Relaxed structures from a DFT study of one Rh atom on free-standing monolayer 1H-TaS2 with one Ta vacancy

They can include metastable forms and reference structures, such as a clean host or a free molecule. Learned potentials proposed many of the starting structures, and made any amorphous part.

A slab (RhS32Ta15), relaxed in rev-vdW-DF2:
48
Lattice="13.3021 0 0 -6.6511 11.52 0 0 0 17" pbc="T T F"
S 3.31 1.984 6.71
S -3.253 7.64 6.696
S 6.598 7.677 6.708
S -1.583 10.533 6.696
S 6.729 1.929 6.765
S 8.355 4.744 6.765
S -1.655 4.79 6.829
S 1.674 4.817 6.797
S 5.001 4.803 6.778
S 0.031 7.672 6.803
S 3.326 7.678 6.796
S 1.684 10.575 6.828
S 0.005 1.928 6.939
S 10.1 1.86 6.926
S 4.993 10.568 6.936
S -5.021 10.59 6.957
Ta 3.521 0.103 8.208
Ta 8.331 8.435 8.207
Ta 6.638 0.035 8.342
Ta 5.044 2.842 8.308
Ta 6.72 5.747 8.307
Ta 9.949 5.769 8.342
Ta -1.657 8.648 8.31
Ta 1.588 2.921 8.353
Ta 8.368 2.859 8.363
Ta 0.034 5.762 8.383
Ta 3.331 5.768 8.351
Ta 1.687 8.625 8.382
Ta 4.926 8.701 8.35
Ta -1.577 2.948 8.469
Ta 3.319 11.429 8.468
S -5.32 10.762 9.035
S 3.332 1.904 9.862
S 6.658 1.932 9.91
S 5.025 4.79 9.868
S 8.315 4.804 9.91
S 1.701 4.853 9.943
S 3.309 7.638 9.942
S -3.336 7.732 9.874
S -0.023 7.704 9.913
S 6.677 7.699 9.862
S -1.703 10.559 9.875
S -1.682 4.883 9.952
S 1.592 10.551 9.95
Rh 11.803 0.875 10.22
S 9.864 1.995 10.163
S 0.182 2.35 10.304
S 4.713 10.204 10.302

A slab (RhS32Ta15, net moment 2 μB), relaxed in rev-vdW-DF2:
48
Lattice="13.3021 0 0 -6.6511 11.52 0 0 0 17" pbc="T T F"
S 4.792 10.417 6.586
S 6.63 7.659 6.725
S 6.666 1.914 6.832
S 4.991 4.756 6.818
S 8.354 4.756 6.751
S 3.292 7.613 6.791
S -3.268 7.674 6.772
S 1.609 10.581 6.841
S 10.063 1.899 6.858
S -1.643 4.798 6.865
S 1.672 4.754 6.879
S -0.006 7.677 6.871
S -1.709 10.551 6.869
S 3.246 1.923 6.957
S 0.013 1.852 7.081
S -5.182 10.629 7.28
Ta 6.716 5.731 8.318
Ta 8.318 8.375 8.341
Ta 4.944 8.724 8.275
Ta 3.441 11.394 8.345
Ta 6.612 0.012 8.409
Ta -1.554 2.905 8.444
Ta 5.006 2.859 8.41
Ta 8.37 2.897 8.36
Ta 0.001 5.73 8.43
Ta 3.33 5.76 8.381
Ta 9.928 5.753 8.361
Ta 1.702 8.65 8.38
Ta -1.688 8.654 8.415
Ta 3.459 0.094 8.535
Ta 1.577 2.966 8.57
S -5.146 10.514 9.474
S 6.74 1.928 9.948
S 10.013 1.856 9.907
S 5.049 4.832 9.91
S 8.32 4.777 9.938
S 0.018 7.707 9.942
S 3.376 7.686 9.907
S 6.603 7.654 9.886
S 4.965 10.497 9.936
S 1.681 10.587 9.912
S -1.709 4.892 9.972
S 1.713 4.906 10.03
S -3.33 7.658 9.976
S -1.619 10.511 10.042
S 3.53 2.026 10.181
Rh 1.535 0.94 10.401
S -0.131 2.447 10.414

A slab (RhS32Ta15, net moment 2 μB), relaxed in rev-vdW-DF2:
48
Lattice="13.3021 0 0 -6.6511 11.52 0 0 0 17" pbc="T T F"
S 3.274 2.008 6.816
S -3.18 7.549 6.762
S 6.548 7.68 6.816
S -4.795 10.448 6.766
S -1.477 10.499 6.762
S 6.673 1.951 6.896
S 4.961 4.815 6.947
S 8.298 4.766 6.896
S 0.064 7.643 6.929
S -0.056 1.908 7.015
S 9.95 1.935 6.99
S -1.64 4.75 7.005
S 1.65 4.762 6.972
S 3.352 7.71 6.972
S 1.717 10.565 7.005
S 4.97 10.615 7.015
Ta 3.588 0.079 8.188
Ta 8.376 8.373 8.187
Ta -1.634 8.623 8.407
Ta 6.634 0.06 8.474
Ta 1.583 2.845 8.538
Ta 5 2.84 8.461
Ta 8.298 2.889 8.518
Ta 9.915 5.745 8.474
Ta 0.032 5.769 8.543
Ta 3.291 5.78 8.51
Ta 6.691 5.77 8.461
Ta 1.671 8.608 8.543
Ta 4.978 8.727 8.537
Ta 9.965 0.036 8.598
Ta 11.602 2.871 8.598
Rh 12.742 0.324 8.728
S -5.227 10.698 8.852
S -3.34 7.739 9.948
S -1.721 10.543 9.948
S 3.305 1.804 9.966
S 4.993 4.797 10.018
S 6.741 7.756 9.966
S 6.614 1.937 10.072
S -1.698 4.85 10.074
S 1.672 4.769 10.094
S 8.281 4.824 10.072
S -0.051 7.71 10.066
S 3.358 7.688 10.094
S 1.602 10.565 10.074
S 9.887 1.972 10.154
S -0.042 2.057 10.238
S 4.848 10.528 10.238

A slab (RhS32Ta15), relaxed in rev-vdW-DF2:
48
Lattice="13.3021 0 0 -6.6511 11.52 0 0 0 17" pbc="T T F"
S 3.296 1.914 6.635
S 6.638 1.902 6.603
S 9.978 1.919 6.635
S -1.687 4.829 6.62
S 1.652 4.838 6.633
S 4.958 4.818 6.602
S 8.323 4.82 6.604
S -3.326 7.669 6.626
S 3.287 7.67 6.633
S 6.641 7.708 6.635
S -1.654 10.566 6.625
S 1.625 10.566 6.619
S -0.013 1.894 6.74
S -0.014 7.687 6.696
S -5.031 10.584 6.709
S 5.004 10.584 6.742
Ta 6.64 0.005 8.206
Ta -1.64 2.909 8.157
Ta 1.618 2.906 8.158
Ta 5.038 2.92 8.17
Ta 8.234 2.926 8.171
Ta -0.028 5.714 8.212
Ta 6.641 5.696 8.17
Ta 3.333 5.755 8.21
Ta 9.967 5.766 8.207
Ta -4.957 8.689 8.154
Ta -1.729 8.68 8.211
Ta 1.687 8.688 8.212
Ta 4.943 8.666 8.158
Ta -3.351 11.469 8.154
Ta 3.31 11.486 8.158
S 3.291 1.911 9.692
S 9.983 1.916 9.695
S -0.014 7.687 9.733
S 6.642 7.715 9.692
S 6.639 1.925 9.763
S -1.699 4.815 9.783
S 1.664 4.824 9.771
S 4.979 4.805 9.766
S 8.303 4.808 9.764
S -3.343 7.666 9.774
S 3.304 7.668 9.77
S -1.659 10.583 9.774
S 1.632 10.584 9.784
S -0.01 2.172 9.931
S -4.789 10.447 9.944
S 4.764 10.444 9.931
Rh 13.288 0.008 10.398

A slab (RhS32Ta15, net moment 2 μB), relaxed in rev-vdW-DF2:
48
Lattice="13.3021 0 0 -6.6511 11.52 0 0 0 17" pbc="T T F"
S 3.302 1.916 6.944
S 6.633 1.922 6.931
S 9.975 1.921 6.949
S -1.672 4.801 6.928
S 1.65 4.806 6.935
S 4.975 4.808 6.919
S 8.304 4.815 6.933
S -3.342 7.691 6.934
S 3.315 7.688 6.934
S 6.643 7.702 6.944
S -1.68 10.567 6.936
S 1.656 10.566 6.929
S -0.009 1.889 6.97
S -0.006 7.684 6.956
S -5.032 10.586 6.962
S 5.01 10.584 6.972
Ta 3.304 0.001 8.5
Ta 6.65 0.011 8.5
Ta 9.97 0.008 8.5
Rh 13.296 0.004 8.5
Ta 1.657 2.882 8.5
Ta 4.997 2.912 8.5
Ta 8.27 2.905 8.5
Ta 11.632 2.882 8.5
Ta -0.019 5.739 8.5
Ta 6.628 5.737 8.5
Ta 3.339 5.753 8.5
Ta 9.97 5.757 8.5
Ta 4.983 8.643 8.5
Ta -4.999 8.659 8.5
Ta -1.689 8.652 8.5
Ta 1.673 8.665 8.5
S -0.009 1.889 10.029
S -0.005 7.684 10.043
S -5.033 10.586 10.038
S 5.01 10.584 10.028
S 3.302 1.916 10.056
S 6.633 1.922 10.069
S 9.975 1.921 10.051
S -1.672 4.801 10.072
S 1.65 4.806 10.065
S 4.974 4.808 10.081
S 8.304 4.815 10.067
S -3.341 7.691 10.066
S 3.314 7.688 10.066
S 6.643 7.702 10.056
S -1.679 10.567 10.064
S 1.656 10.566 10.071
